Relaxed structures from a DFT study of Sb on C's site at the intrinsic stacking fault on (111) in C (Fd-3m)

They can include metastable forms, forms that only their symmetry keeps from distorting, and reference structures, such as a clean host or a free molecule. Many lattices were held, and may come from another functional. Learned potentials proposed many of the starting structures, and made any amorphous part.

A periodic cell with the fault and a point defect at one site (263 C and 1 Sb atoms, charge +1), relaxed in r2SCAN:
264
Lattice="7.5537 -4.3611 0 0 8.7223 0 0 0 22.6721" pbc="T T T"
C 6.294 -2.18 1.496
C 0.002 0.001 1.493
C 2.518 0 1.498
C 5.035 0.001 1.493
C 1.26 2.18 1.498
C 3.777 2.18 1.498
C 6.296 2.181 1.496
C -0.001 4.362 1.496
C 2.518 4.359 1.493
C 5.037 4.361 1.496
C 1.26 6.54 1.496
C 3.777 6.54 1.496
C 5.036 -2.908 2.009
C 1.26 -0.727 2.007
C 3.777 -0.727 2.007
C 6.29 -0.724 2.004
C 0 1.454 2.007
C 2.518 1.454 2.012
C 5.037 1.454 2.007
C 1.259 3.634 2.007
C 3.778 3.634 2.007
C 6.3 3.637 2.003
C 0.001 5.815 2.009
C 2.518 5.809 2.004
C 5.036 -2.908 3.547
C 7.551 -2.905 3.543
C 3.777 -0.731 3.543
C 6.287 -0.722 3.536
C 5.04 1.456 3.543
C 1.256 3.636 3.543
C 3.781 3.636 3.543
C 6.304 3.639 3.536
C 0.001 5.815 3.547
C 2.518 5.805 3.536
C 1.26 7.991 3.543
C 2.518 1.453 3.552
C 7.537 -1.444 4.039
C 5.053 2.917 4.039
C 2.518 7.248 4.039
C 6.297 -3.632 4.058
C 5.033 -1.454 4.058
C 1.257 0.725 4.059
C 3.78 0.725 4.059
C 6.294 0.729 4.058
C 2.518 2.91 4.059
C 1.258 5.085 4.058
C 3.779 5.085 4.058
C 0.004 7.269 4.058
C 6.295 -3.629 5.601
C 5.031 -1.457 5.6
C 7.523 -1.436 5.559
C 1.247 0.719 5.599
C 3.79 0.719 5.599
C 6.295 0.733 5.6
C 2.519 2.921 5.599
C 5.068 2.925 5.559
C 1.254 5.085 5.601
C 3.782 5.085 5.6
C 2.519 7.232 5.559
C 0.006 7.265 5.6
C 6.281 -2.176 6.113
C 2.519 -0.067 6.066
C 5.041 -0.003 6.119
C 7.543 0.01 6.114
C 1.202 2.214 6.066
C 3.835 2.214 6.066
C 6.31 2.185 6.114
C 2.518 4.366 6.119
C 5.047 4.371 6.114
C 7.55 4.358 6.119
C 1.256 6.527 6.113
C 3.78 6.527 6.114
C 2.519 -0.313 7.561
C 0.989 2.336 7.561
C 4.048 2.336 7.561
C 6.245 -2.172 7.675
C 5.04 -0.002 7.666
C 7.522 0.039 7.675
C 6.346 2.189 7.675
C 2.518 4.364 7.666
C 5.069 4.4 7.675
C 7.551 4.359 7.666
C 1.242 6.493 7.675
C 3.795 6.493 7.676
C 5.036 -2.908 8.192
C 7.474 -2.888 8.183
C 3.8 -0.807 8.183
C 6.282 -0.719 8.196
Sb 2.519 1.453 8.192
C 5.117 1.473 8.183
C 6.309 3.642 8.197
C 1.202 3.694 8.183
C 3.835 3.694 8.183
C 0.001 5.815 8.192
C 2.518 5.799 8.196
C 1.237 7.915 8.183
C 5.036 -2.908 9.747
C 6.287 -0.722 9.748
C 6.304 3.639 9.748
C 0 5.815 9.747
C 2.518 5.805 9.748
C 7.543 -2.898 9.757
C 3.774 -0.742 9.757
C 5.047 1.464 9.757
C 1.245 3.638 9.757
C 3.792 3.638 9.757
C 1.263 7.98 9.757
C 2.518 1.453 10.067
C 6.293 -3.632 10.272
C 5.035 -1.457 10.272
C 7.545 -1.449 10.275
C 6.297 0.729 10.272
C 5.046 2.912 10.275
C 1.256 5.088 10.272
C 3.78 5.088 10.272
C 0.002 7.265 10.272
C 2.519 7.257 10.276
C 1.233 0.711 10.351
C 3.803 0.712 10.351
C 2.518 2.937 10.351
C 2.518 -1.454 11.845
C 5.039 -1.457 11.842
C 6.299 0.726 11.842
C 0 2.907 11.845
C 5.036 2.907 11.845
C 7.552 2.904 11.842
C 1.258 5.091 11.842
C 3.779 5.091 11.842
C 6.291 5.087 11.842
C 1.233 0.711 11.89
C 3.803 0.712 11.89
C 2.518 2.938 11.89
C 5.036 -2.908 12.362
C 7.543 -2.908 12.38
C 3.783 -0.737 12.38
C 6.296 -0.728 12.363
C 2.518 1.453 12.395
C 5.047 1.453 12.38
C 1.254 3.644 12.38
C 3.783 3.644 12.38
C 6.294 3.633 12.363
C 0 5.815 12.362
C 2.518 5.816 12.363
C 1.254 7.985 12.38
C 5.036 -2.908 13.926
C 7.548 -2.905 13.935
C 3.778 -0.733 13.935
C 6.293 -0.726 13.927
C 2.518 1.454 13.941
C 5.041 1.456 13.935
C 1.254 3.638 13.935
C 3.782 3.638 13.935
C 6.296 3.635 13.927
C 0 5.815 13.926
C 2.518 5.813 13.927
C 1.258 7.989 13.935
C 5.037 -1.456 14.445
C 7.551 -1.452 14.448
C 1.257 0.725 14.449
C 3.779 0.725 14.45
C 6.297 0.727 14.445
C 2.518 2.91 14.449
C 5.039 2.909 14.448
C 1.258 5.089 14.445
C 3.778 5.089 14.445
C 6.293 5.088 14.445
C -0.001 7.267 14.445
C 2.518 7.265 14.448
C 5.037 -1.455 15.981
C 7.552 -1.453 15.982
C 1.257 0.726 15.982
C 3.778 0.726 15.982
C 6.296 0.726 15.981
C 2.518 2.909 15.982
C 5.037 2.908 15.982
C 7.553 2.907 15.981
C 1.258 5.089 15.981
C 3.777 5.089 15.981
C 6.293 5.087 15.981
C 2.518 7.267 15.982
C 3.777 -2.181 16.493
C 6.294 -2.181 16.493
C 2.518 -0.001 16.492
C 5.037 -0.001 16.492
C 1.258 2.181 16.492
C 3.777 2.181 16.492
C 6.295 2.18 16.493
C 0 4.361 16.493
C 2.518 4.362 16.492
C 5.036 4.361 16.493
C 7.553 4.36 16.492
C 1.258 6.542 16.493
C 3.777 -2.181 18.028
C 6.295 -2.181 18.028
C -0.001 0 18.028
C 2.518 0 18.028
C 5.036 0 18.028
C 1.259 2.181 18.028
C 3.777 2.181 18.028
C 6.295 2.18 18.029
C 0 4.361 18.028
C 2.518 4.362 18.028
C 5.036 4.361 18.028
C 1.259 6.542 18.028
C 5.036 -2.908 18.539
C 1.259 -0.727 18.539
C 3.777 -0.727 18.539
C 6.295 -0.727 18.539
C 0 1.454 18.539
C 2.518 1.454 18.538
C 5.036 1.453 18.539
C 1.259 3.634 18.539
C 3.777 3.634 18.539
C 6.295 3.634 18.539
C 0 5.815 18.539
C 2.518 5.815 18.539
C 5.036 -2.908 20.075
C 1.259 -0.727 20.075
C 3.777 -0.727 20.075
C 6.295 -0.727 20.075
C 0 1.453 20.075
C 2.518 1.454 20.074
C 5.036 1.453 20.075
C 1.259 3.634 20.075
C 3.777 3.634 20.075
C 6.295 3.634 20.075
C 0 5.815 20.075
C 2.518 5.815 20.075
C 6.295 -3.634 20.585
C 2.518 -1.454 20.586
C 5.036 -1.454 20.585
C 1.259 0.727 20.585
C 3.777 0.727 20.585
C 6.295 0.727 20.585
C 0 2.907 20.586
C 2.518 2.907 20.585
C 5.036 2.907 20.586
C 1.259 5.088 20.585
C 3.777 5.088 20.585
C 0 7.268 20.585
C 6.295 -3.634 22.121
C 2.518 -1.454 22.122
C 5.036 -1.454 22.121
C 1.26 0.727 22.121
C 3.777 0.727 22.121
C 6.295 0.727 22.121
C 0 2.907 22.122
C 2.518 2.907 22.121
C 5.036 2.907 22.122
C 1.259 5.088 22.121
C 3.777 5.087 22.121
C 0.001 7.269 22.121
C 3.777 -2.181 22.632
C 6.295 -2.181 22.632
C 0.001 0.001 22.631
C 2.518 0 22.633
C 5.035 0 22.631
C 1.26 2.18 22.633
C 3.777 2.18 22.633
C 6.295 2.18 22.632
C 0 4.361 22.632
C 2.518 4.36 22.631
C 5.036 4.361 22.632
C 1.259 6.541 22.632

A periodic cell with the fault and a point defect at one site (263 C and 1 Sb atoms, charge +1), relaxed in r2SCAN:
264
Lattice="7.5537 -4.3611 0 0 8.7223 0 0 0 22.6721" pbc="T T T"
C 2.518 -0.31 1.394
C 0.991 2.335 1.394
C 4.045 2.335 1.394
C 6.245 -2.173 1.507
C 5.039 -0.002 1.497
C 7.521 0.039 1.507
C 6.345 2.189 1.507
C 2.518 4.365 1.497
C 5.068 4.4 1.507
C 7.55 4.359 1.497
C 1.241 6.493 1.507
C 3.795 6.493 1.507
C 5.036 -2.908 2.024
C 7.473 -2.888 2.014
C 3.8 -0.807 2.014
C 6.282 -0.72 2.027
Sb 2.518 1.453 2.036
C 5.117 1.473 2.014
C 6.308 3.641 2.027
C 1.202 3.694 2.014
C 3.834 3.694 2.014
C 0 5.814 2.024
C 2.518 5.799 2.027
C 1.236 7.915 2.014
C 5.036 -2.908 3.581
C 7.542 -2.898 3.59
C 3.774 -0.742 3.59
C 6.287 -0.723 3.579
C 5.047 1.463 3.59
C 1.245 3.639 3.59
C 3.791 3.639 3.59
C 6.303 3.638 3.58
C 0 5.815 3.581
C 2.518 5.805 3.58
C 1.262 7.98 3.59
C 2.518 1.453 3.916
C 6.293 -3.634 4.102
C 5.036 -1.456 4.102
C 7.545 -1.449 4.103
C 6.297 0.727 4.102
C 5.045 2.912 4.103
C 1.257 5.089 4.102
C 3.779 5.089 4.102
C 0 7.266 4.102
C 2.518 7.258 4.103
C 1.23 0.71 4.182
C 3.806 0.71 4.182
C 2.518 2.941 4.182
C 5.038 -1.456 5.651
C 7.55 -1.452 5.65
C 1.229 0.709 5.695
C 3.807 0.709 5.696
C 6.298 0.726 5.651
C 2.518 2.941 5.695
C 5.04 2.909 5.65
C 7.552 2.905 5.651
C 1.258 5.091 5.651
C 3.778 5.091 5.651
C 6.292 5.087 5.651
C 2.518 7.263 5.65
C 3.779 -2.181 6.162
C 6.294 -2.182 6.162
C 2.518 -0.01 6.179
C 5.051 -0.009 6.186
C 1.251 2.185 6.179
C 3.785 2.185 6.179
C 6.296 2.179 6.162
C 0.001 4.362 6.162
C 2.518 4.378 6.186
C 5.035 4.362 6.162
C 7.539 4.352 6.186
C 1.257 6.541 6.163
C 3.778 -2.181 7.704
C 6.295 -2.182 7.704
C 2.518 -0.004 7.711
C 5.045 -0.005 7.715
C 1.255 2.182 7.711
C 3.781 2.182 7.711
C 6.295 2.18 7.704
C 0.001 4.361 7.704
C 2.518 4.371 7.715
C 5.035 4.361 7.704
C 7.545 4.356 7.715
C 1.258 6.542 7.705
C 5.036 -2.908 8.216
C 7.551 -2.909 8.221
C 3.78 -0.729 8.221
C 6.299 -0.729 8.222
C 2.518 1.453 8.218
C 5.039 1.452 8.221
C 1.259 3.637 8.221
C 3.778 3.637 8.221
C 6.291 3.632 8.222
C 0 5.815 8.216
C 2.518 5.819 8.222
C 1.257 7.993 8.221
C 5.036 -2.908 9.753
C 7.553 -2.908 9.755
C 3.778 -0.728 9.755
C 6.297 -0.729 9.756
C 2.518 1.453 9.753
C 5.037 1.453 9.755
C 1.259 3.635 9.755
C 3.777 3.635 9.755
C 6.293 3.633 9.755
C 0 5.815 9.753
C 2.518 5.817 9.756
C 1.258 7.994 9.755
C 2.518 -1.453 10.271
C 5.037 -1.455 10.27
C 1.259 0.726 10.269
C 3.778 0.726 10.269
C 6.296 0.726 10.27
C 0.001 2.907 10.271
C 2.518 2.908 10.269
C 5.036 2.907 10.271
C 1.259 5.089 10.27
C 3.777 5.089 10.27
C 6.294 5.087 10.27
C -0.001 7.268 10.27
C 6.295 -3.635 11.828
C 2.518 -1.454 11.828
C 5.036 -1.454 11.828
C 1.259 0.726 11.827
C 3.777 0.726 11.827
C 6.295 0.726 11.828
C 0.001 2.907 11.828
C 2.518 2.907 11.827
C 5.036 2.907 11.828
C 1.259 5.088 11.828
C 3.777 5.088 11.828
C 0 7.268 11.828
C 5.036 -2.908 12.347
C 1.259 -0.727 12.347
C 3.777 -0.727 12.347
C 6.295 -0.727 12.347
C 0 1.453 12.347
C 2.518 1.453 12.346
C 5.036 1.453 12.347
C 1.259 3.634 12.347
C 3.777 3.634 12.347
C 6.295 3.634 12.347
C 0 5.815 12.347
C 2.518 5.815 12.347
C 5.036 -2.908 13.904
C 1.259 -0.727 13.905
C 3.777 -0.727 13.904
C 6.295 -0.727 13.905
C 0 1.453 13.904
C 2.518 1.453 13.904
C 5.036 1.453 13.904
C 1.259 3.634 13.904
C 3.777 3.634 13.904
C 6.295 3.634 13.905
C 0 5.814 13.904
C 2.518 5.814 13.905
C 6.295 -3.635 14.42
C 2.518 -1.454 14.42
C 5.036 -1.454 14.42
C 1.26 0.727 14.419
C 3.777 0.727 14.42
C 6.295 0.726 14.42
C 0 2.907 14.42
C 2.518 2.906 14.419
C 5.036 2.907 14.42
C 1.259 5.087 14.42
C 3.777 5.087 14.42
C 0 7.268 14.42
C 6.295 -3.635 15.954
C 2.518 -1.454 15.955
C 5.036 -1.454 15.954
C 1.26 0.727 15.954
C 3.777 0.726 15.954
C 6.295 0.726 15.954
C 0 2.907 15.955
C 2.518 2.906 15.954
C 5.036 2.907 15.955
C 1.259 5.087 15.954
C 3.777 5.087 15.954
C 0 7.268 15.954
C 3.777 -2.181 16.465
C 6.295 -2.181 16.465
C 0.002 0 16.464
C 2.518 0 16.466
C 5.035 0 16.464
C 1.26 2.18 16.466
C 3.777 2.18 16.466
C 6.295 2.18 16.465
C 0 4.361 16.465
C 2.518 4.359 16.464
C 5.036 4.361 16.465
C 1.259 6.541 16.465
C 6.294 -2.18 18.001
C 0.002 0 17.997
C 2.518 -0.001 18.003
C 5.035 0 17.998
C 1.259 2.18 18.003
C 3.777 2.18 18.003
C 6.296 2.181 18.001
C -0.001 4.361 18.001
C 2.518 4.359 17.997
C 5.037 4.361 18.001
C 1.259 6.54 18.001
C 3.777 6.54 18.001
C 5.036 -2.908 18.513
C 1.259 -0.728 18.511
C 3.777 -0.728 18.511
C 6.291 -0.725 18.508
C 0 1.453 18.511
C 2.518 1.453 18.516
C 5.036 1.453 18.511
C 1.259 3.634 18.511
C 3.777 3.634 18.511
C 6.3 3.636 18.508
C 0 5.814 18.513
C 2.518 5.809 18.508
C 7.551 -2.905 20.047
C 3.777 -0.731 20.047
C 6.287 -0.723 20.04
C 5.039 1.456 20.047
C 1.255 3.635 20.047
C 3.781 3.635 20.047
C 6.303 3.639 20.04
C 2.518 5.805 20.04
C 1.26 7.991 20.047
C 5.036 -2.908 20.051
C 2.518 1.453 20.056
C 0 5.814 20.051
C 7.537 -1.445 20.544
C 5.053 2.917 20.544
C 2.518 7.248 20.544
C 6.297 -3.632 20.561
C 5.033 -1.454 20.561
C 1.257 0.725 20.563
C 3.779 0.725 20.563
C 6.293 0.729 20.561
C 2.518 2.909 20.563
C 1.258 5.085 20.561
C 3.779 5.085 20.561
C 0.003 7.268 20.561
C 6.295 -3.629 22.104
C 5.031 -1.457 22.104
C 7.523 -1.436 22.064
C 1.247 0.719 22.103
C 3.789 0.719 22.103
C 6.295 0.732 22.104
C 2.518 2.921 22.103
C 5.067 2.925 22.064
C 1.254 5.085 22.104
C 3.782 5.084 22.104
C 2.518 7.232 22.064
C 0.005 7.265 22.104
C 6.281 -2.177 22.617
C 2.518 -0.066 22.571
C 5.041 -0.003 22.623
C 7.543 0.01 22.617
C 1.203 2.213 22.571
C 3.834 2.213 22.571
C 6.309 2.185 22.617
C 2.518 4.366 22.623
C 5.047 4.371 22.617
C 7.55 4.358 22.623
C 1.256 6.527 22.617
C 3.781 6.527 22.617

A periodic cell with the fault and a point defect at one site (263 C and 1 Sb atoms, charge +1), relaxed in r2SCAN:
264
Lattice="7.5537 -4.3611 0 0 8.7223 0 0 0 22.6721" pbc="T T T"
C 3.769 -2.176 1.523
C 6.281 -2.175 1.534
C 2.53 0.01 1.534
C 5.036 0 1.525
C 1.274 2.186 1.534
C 3.785 2.185 1.523
C 6.298 2.166 1.534
C 0.001 4.352 1.523
C 2.518 4.361 1.525
C 5.025 4.371 1.534
C 1.257 6.527 1.534
C 0.001 0 1.86
C 5.027 -2.902 2.047
C 3.78 -0.726 2.045
C 6.293 -0.725 2.045
C 2.528 1.459 2.047
C 5.036 1.451 2.046
C 1.261 3.636 2.046
C 3.775 3.635 2.045
C 0.001 5.804 2.047
C 2.519 5.812 2.045
C 1.289 -0.744 2.126
C 0.001 1.488 2.126
C 6.266 3.617 2.126
C 5.032 -2.905 3.594
C 1.289 -0.744 3.639
C 3.78 -0.728 3.594
C 6.295 -0.724 3.595
C 0.001 1.488 3.639
C 2.523 1.456 3.594
C 5.034 1.452 3.595
C 1.26 3.637 3.595
C 3.775 3.634 3.594
C 6.266 3.617 3.639
C 0.001 5.81 3.594
C 2.52 5.813 3.594
C 6.287 -3.629 4.123
C 2.533 -1.462 4.13
C 5.037 -1.452 4.106
C 1.268 0.732 4.123
C 3.778 0.726 4.106
C 6.294 0.727 4.106
C 0 2.924 4.13
C 2.518 2.909 4.106
C 5.022 2.899 4.13
C 1.261 5.088 4.106
C 3.776 5.087 4.106
C 0 7.259 4.123
C 5.037 -1.453 5.649
C 3.777 0.726 5.649
C 6.295 0.727 5.648
C 2.518 2.908 5.648
C 1.26 5.089 5.648
C 3.777 5.088 5.648
C 6.291 -3.632 5.655
C 2.527 -1.459 5.659
C 1.263 0.729 5.655
C 0 2.918 5.659
C 5.028 2.903 5.659
C 0 7.265 5.655
C 3.781 -2.182 6.166
C 6.295 -2.177 6.165
C 0 0 6.162
C 2.521 -0.001 6.165
C 5.036 0 6.16
C 1.26 2.184 6.165
C 3.774 2.179 6.166
C 6.293 2.179 6.165
C 0 4.366 6.166
C 2.518 4.361 6.16
C 5.033 4.36 6.165
C 1.262 6.54 6.165
C 3.78 -2.182 7.701
C 6.295 -2.179 7.7
C 0 0 7.699
C 2.519 0 7.7
C 5.036 0 7.698
C 1.26 2.182 7.7
C 3.775 2.18 7.701
C 6.294 2.18 7.7
C 0 4.364 7.701
C 2.518 4.361 7.698
C 5.035 4.361 7.7
C 1.26 6.541 7.7
C 5.037 -2.908 8.213
C 1.26 -0.727 8.21
C 3.778 -0.727 8.211
C 6.295 -0.726 8.211
C 0 1.454 8.21
C 2.518 1.454 8.213
C 5.035 1.454 8.211
C 1.259 3.636 8.211
C 3.776 3.634 8.211
C 6.295 3.634 8.21
C 0 5.816 8.213
C 2.519 5.815 8.211
C 5.037 -2.908 9.746
C 1.259 -0.727 9.746
C 3.778 -0.727 9.746
C 6.295 -0.726 9.746
C 0 1.454 9.746
C 2.518 1.454 9.746
C 5.036 1.454 9.746
C 1.259 3.635 9.746
C 3.777 3.634 9.746
C 6.295 3.634 9.746
C 0 5.816 9.746
C 2.519 5.815 9.746
C 6.295 -3.634 10.261
C 2.519 -1.454 10.261
C 5.036 -1.454 10.262
C 1.259 0.727 10.261
C 3.777 0.727 10.261
C 6.295 0.727 10.262
C 0 2.908 10.261
C 2.518 2.908 10.261
C 5.036 2.908 10.261
C 1.259 5.088 10.261
C 3.777 5.088 10.262
C 0 7.269 10.261
C 6.295 -3.634 11.819
C 2.518 -1.454 11.819
C 5.036 -1.454 11.819
C 1.259 0.727 11.819
C 3.777 0.727 11.819
C 6.295 0.727 11.819
C 0 2.908 11.819
C 2.518 2.908 11.819
C 5.036 2.907 11.819
C 1.26 5.088 11.819
C 3.777 5.088 11.819
C 0.001 7.269 11.819
C 5.036 -2.907 12.338
C 1.259 -0.727 12.338
C 3.777 -0.727 12.338
C 6.295 -0.727 12.338
C 0 1.454 12.338
C 2.518 1.454 12.338
C 5.036 1.454 12.338
C 1.259 3.634 12.338
C 3.777 3.634 12.338
C 6.296 3.634 12.338
C 0.001 5.815 12.339
C 2.518 5.815 12.338
C 5.036 -2.907 13.896
C 1.259 -0.727 13.895
C 3.777 -0.727 13.895
C 6.295 -0.727 13.895
C 0 1.453 13.895
C 2.518 1.454 13.896
C 5.036 1.454 13.895
C 1.259 3.634 13.895
C 3.778 3.634 13.895
C 6.296 3.634 13.895
C 0.001 5.815 13.896
C 2.518 5.815 13.895
C 6.296 -3.634 14.412
C 2.518 -1.453 14.41
C 5.036 -1.453 14.411
C 1.259 0.727 14.412
C 3.778 0.727 14.411
C 6.295 0.727 14.411
C 0.001 2.906 14.41
C 2.519 2.908 14.411
C 5.037 2.908 14.41
C 1.26 5.088 14.411
C 3.777 5.088 14.411
C 0.001 7.269 14.412
C 6.295 -3.634 15.947
C 2.517 -1.453 15.942
C 5.035 -1.453 15.945
C 1.26 0.727 15.947
C 3.779 0.728 15.945
C 6.295 0.726 15.945
C 0.001 2.905 15.942
C 2.52 2.908 15.945
C 5.038 2.908 15.942
C 1.26 5.087 15.945
C 3.776 5.089 15.945
C 0.001 7.269 15.947
C 3.773 -2.178 16.452
C 6.295 -2.18 16.456
C 0.001 0 16.46
C 2.519 0 16.456
C 5.036 0 16.457
C 1.26 2.181 16.456
C 3.782 2.183 16.452
C 6.295 2.18 16.456
C 0.001 4.356 16.452
C 2.519 4.361 16.457
C 5.036 4.361 16.456
C 1.26 6.542 16.456
C 3.769 -2.176 17.984
C 6.292 -2.179 17.992
C 0.001 0 18.001
C 2.522 0.002 17.992
C 5.036 0 17.995
C 1.263 2.182 17.992
C 3.786 2.185 17.984
C 6.296 2.176 17.991
C 0.001 4.351 17.984
C 2.519 4.361 17.995
C 5.033 4.364 17.992
C 1.259 6.537 17.992
C 5.02 -2.898 18.488
C 1.262 -0.728 18.507
C 3.776 -0.724 18.506
C 6.294 -0.73 18.506
C 0.001 1.456 18.507
C 2.535 1.463 18.488
C 5.04 1.454 18.506
C 1.261 3.631 18.506
C 3.779 3.637 18.506
C 6.293 3.633 18.507
C 0.001 5.795 18.488
C 2.515 5.815 18.506
C 5.005 -2.89 20.008
C 1.272 -0.734 20.047
C 3.777 -0.721 20.048
C 6.29 -0.73 20.048
C 0.001 1.468 20.047
C 2.55 1.472 20.008
C 5.041 1.451 20.048
C 1.264 3.631 20.048
C 3.778 3.64 20.048
C 6.283 3.627 20.047
C 0.001 5.779 20.008
C 2.514 5.812 20.048
C 6.239 -3.602 20.515
C 1.316 0.76 20.515
C 0.001 7.203 20.515
C 2.523 -1.456 20.567
C 5.025 -1.444 20.561
C 3.792 0.731 20.561
C 6.292 0.712 20.561
C 0.001 2.913 20.567
C 2.529 2.917 20.561
C 5.032 2.905 20.567
C 1.263 5.073 20.561
C 3.763 5.092 20.561
C 6.028 -3.48 22.01
C 1.528 0.881 22.01
C 0.001 6.959 22.01
C 2.522 -1.456 22.113
C 5.004 -1.414 22.123
C 3.828 0.735 22.123
C 6.277 0.679 22.123
C 0 2.911 22.113
C 2.551 2.947 22.123
C 5.033 2.905 22.113
C 1.278 5.04 22.123
C 3.727 5.096 22.123
C 3.764 -2.173 22.643
C 6.238 -2.121 22.63
C 2.599 0.02 22.63
C 5.036 0 22.64
C 6.272 2.101 22.63
C 1.317 2.24 22.63
C 3.791 2.188 22.643
C 0.001 4.346 22.643
C 2.519 4.361 22.64
C 4.956 4.381 22.63
C 1.283 6.462 22.63
Sb 0.001 0 22.653
